Relaxed crystal structures

MgTaN2 (P63/mmc), no spin, relaxed in r2SCAN:
{"group": "P6_3/mmc", "cell": {"a": 3.009, "c": 10.496}, "sites": [["Mg", "2a", 0, 0, 0], ["Ta", "2d", "1/3", "2/3", 0.75], ["N", "4f", "1/3", "2/3", 0.1271]]}

CaTaN2 (Fd-3m), relaxed in r2SCAN:
{"group": "Fd-3m", "origin": 2, "cell": {"a": 9.153}, "sites": [["Ca", "16c", 0, 0, 0], ["Ta", "16d", 0.5, 0.5, 0.5], ["N", "32e", 0.2626, 0.2626, 0.2626]]}

MgNbN2 (I41/amd), relaxed in r2SCAN:
{"group": "I4_1/amd", "origin": 1, "cell": {"a": 4.297, "c": 8.864}, "sites": [["Mg", "4a", 0, 0, 0], ["Nb", "4b", 0, 0, 0.5], ["N", "8e", 0, 0, 0.2484]]}

ScHfN2 (P63/mmc), relaxed in r2SCAN:
{"group": "P6_3/mmc", "cell": {"a": 3.175, "c": 21.006}, "sites": [["Hf", "2a", 0, 0, 0], ["Hf", "2c", "1/3", "2/3", 0.25], ["Sc", "4f", "2/3", "1/3", 0.1269], ["N", "4f", "1/3", "2/3", 0.0598], ["N", "4e", 0, 0, 0.1848]]}
